Relaxed crystal structures

CaInO(BO3) (Pnma), relaxed in r2SCAN:
{"group": "Pnma", "cell": {"a": 10.334, "b": 3.43, "c": 9.522}, "sites": [["Ca", "4c", 0.0871, 0.25, 0.157], ["In", "4c", 0.113, 0.25, 0.57], ["B", "4c", 0.1908, 0.25, 0.8664], ["O", "4c", 0.0035, 0.25, 0.3781], ["O", "4c", 0.0595, 0.25, 0.88], ["O", "4c", 0.2531, 0.25, 0.7375], ["O", "4c", 0.263, 0.25, 0.99]]}
